Relaxed crystal structures

(NH4)3Ga2(PO4)3 (C2/c), relaxed in r2SCAN:
{"group": "C2/c", "cell": {"a": 13.373, "b": 10.222, "c": 9.063, "beta": 110.59}, "sites": [["N", "4e", 0, 0.0974, 0.25], ["N", "8f", 0.1112, 0.2047, 0.9605], ["H", "8f", 0.0415, 0.0347, 0.1998], ["H", "8f", 0.0322, 0.1758, 0.9351], ["H", "8f", 0.0527, 0.1548, 0.3335], ["H", "8f", 0.1125, 0.2568, 0.864], ["H", "8f", 0.1379, 0.2655, 0.0569], ["H", "8f", 0.1591, 0.1228, 0.978], ["Ga", "8f", 0.1669, 0.4249, 0.5781], ["P", "4e", 0, 0.505, 0.25], ["P", "8f", 0.2083, 0.1246, 0.6613], ["O", "8f", 0.0508, 0.4121, 0.3913], ["O", "8f", 0.0805, 0.404, 0.715], ["O", "8f", 0.0925, 0.1023, 0.6442], ["O", "8f", 0.2147, 0.4139, 0.1713], ["O", "8f", 0.2315, 0.0445, 0.5336], ["O", "8f", 0.2369, 0.2702, 0.6548]]}

Al(H2PO2)3 (R-3), relaxed in r2SCAN:
{"group": "R-3", "cell": {"a": 11.246, "c": 9.426}, "sites": [["Al", "3a", 0, 0, 0], ["Al", "3b", 0, 0, 0.5], ["P", "18f", 0.1956, 1.0145, 0.2543], ["O", "18f", 0.1206, 0.9684, 0.114], ["O", "18f", 0.1096, 0.9534, 0.3865], ["H", "18f", 0.2633, 0.1582, 0.2653], ["H", "18f", 0.2997, 0.9808, 0.2532]]}

Ga(H2PO2)3 (R-3), relaxed in r2SCAN:
{"group": "R-3", "cell": {"a": 11.177, "c": 9.557}, "sites": [["Ga", "3a", 0, 0, 0], ["Ga", "3b", 0, 0, 0.5], ["P", "18f", 0.1986, 0.0132, 0.2537], ["O", "18f", 0.1228, 0.9617, 0.1155], ["O", "18f", 0.1138, 0.9494, 0.3851], ["H", "18f", 0.2598, 0.1573, 0.2627], ["H", "18f", 0.3081, 0.9863, 0.2529]]}

Lu(H2PO2)3 (R-3), relaxed in r2SCAN:
{"group": "R-3", "cell": {"a": 11.408, "c": 10.351}, "sites": [["Lu", "3a", 0, 0, 0], ["Lu", "3b", 0, 0, 0.5], ["P", "18f", 0.2097, 0.0111, 0.2546], ["O", "18f", 0.1364, 0.9669, 0.1262], ["O", "18f", 0.1246, 0.9497, 0.3747], ["H", "18f", 0.2715, 0.1527, 0.2651], ["H", "18f", 0.3172, 0.9847, 0.2536]]}

Sc(H2PO2)3 (R-3), relaxed in r2SCAN:
{"group": "R-3", "cell": {"a": 11.268, "c": 10.048}, "sites": [["Sc", "3a", 0, 0, 0], ["Sc", "3b", 0, 0, 0.5], ["P", "18f", 0.2056, 0.0124, 0.2544], ["O", "18f", 0.1309, 0.9658, 0.1224], ["O", "18f", 0.12, 0.9501, 0.3785], ["H", "18f", 0.2674, 0.1556, 0.2645], ["H", "18f", 0.3145, 0.9859, 0.2534]]}

In(H2PO2)3 (R-3), relaxed in r2SCAN:
{"group": "R-3", "cell": {"a": 11.254, "c": 10.022}, "sites": [["In", "3a", 0, 0, 0], ["In", "3b", 0, 0, 0.5], ["P", "18f", 0.2064, 0.0106, 0.2538], ["O", "18f", 0.132, 0.9584, 0.1216], ["O", "18f", 0.1228, 0.9457, 0.379], ["H", "18f", 0.2615, 0.1532, 0.2621], ["H", "18f", 0.3196, 0.9907, 0.253]]}

Ga(H2PO2)3 (R-3c), relaxed in r2SCAN:
{"group": "R-3c", "cell": {"a": 8.87, "c": 21.85}, "sites": [["Ga", "6b", 0, 0, 0], ["P", "18e", 0.4675, 0, 0.25], ["O", "36f", 0.0353, 0.1961, 0.0516], ["H", "36f", 0.257, 0.2552, 0.1261]]}

NH4Ga(HPO3)2 (P63), relaxed in r2SCAN:
{"group": "P6_3", "cell": {"a": 5.253, "c": 12.956}, "sites": [["Ga", "2b", "1/3", "2/3", 0], ["P", "2a", 0, 0, 0.0522], ["H", "2a", 0, 0, 0.9453], ["P", "2b", "2/3", "1/3", 0.8798], ["H", "2b", "2/3", "1/3", 0.7716], ["O", "6c", 0.1864, 0.3184, 0.0905], ["O", "6c", 0.4821, 0.0115, 0.9101], ["N", "2b", "2/3", "1/3", 0.2015], ["H", "2b", "2/3", "1/3", 0.2804], ["H", "6c", 0.4903, 0.3465, 0.1732]]}

CaHf(H2PO2)6 (R-3), relaxed in r2SCAN:
{"group": "R-3", "cell": {"a": 11.583, "c": 10.306}, "sites": [["Hf", "3a", 0, 0, 0], ["Ca", "3b", 0, 0, 0.5], ["P", "18f", 0.205, 0.0077, 0.2484], ["O", "18f", 0.133, 0.9778, 0.1166], ["O", "18f", 0.1203, 0.939, 0.364], ["H", "18f", 0.2698, 0.1468, 0.2652], ["H", "18f", 0.3078, 0.9782, 0.2326]]}

Lu(H2PO2)3 (C2/m), relaxed in r2SCAN:
{"group": "C2/m", "cell": {"a": 14.226, "b": 5.678, "c": 12.037, "beta": 122.4}, "sites": [["Lu", "2a", 0, 0, 0], ["Lu", "2c", 0, 0, 0.5], ["P", "4i", 0.1802, 0.5, 0.0932], ["P", "4i", 0.0865, 0.5, 0.7141], ["P", "4i", 0.1631, 0, 0.355], ["O", "8j", 0.1203, 0.2732, 0.0275], ["O", "8j", 0.0899, 0.2737, 0.6502], ["O", "4i", 0.0698, 0, 0.212], ["O", "4i", 0.1299, 0, 0.4553], ["H", "4i", 0.2071, 0.5, 0.224], ["H", "4i", 0.2834, 0.5, 0.1037], ["H", "4i", 0.1769, 0.5, 0.8453], ["H", "4i", -0.0087, 0.5, 0.7226], ["H", "8j", 0.2324, 0.1956, 0.38]]}

Lu(H2PO2)3 (R-3), relaxed in PBEsol:
{"group": "R-3", "cell": {"a": 11.428, "c": 10.34}, "sites": [["Lu", "3a", 0, 0, 0], ["Lu", "3b", 0, 0, 0.5], ["P", "18f", 0.2098, 0.0113, 0.2547], ["O", "18f", 0.1373, 0.9686, 0.1248], ["O", "18f", 0.1234, 0.9492, 0.375], ["H", "18f", 0.274, 0.1544, 0.2663], ["H", "18f", 0.3164, 0.9817, 0.2541]]}
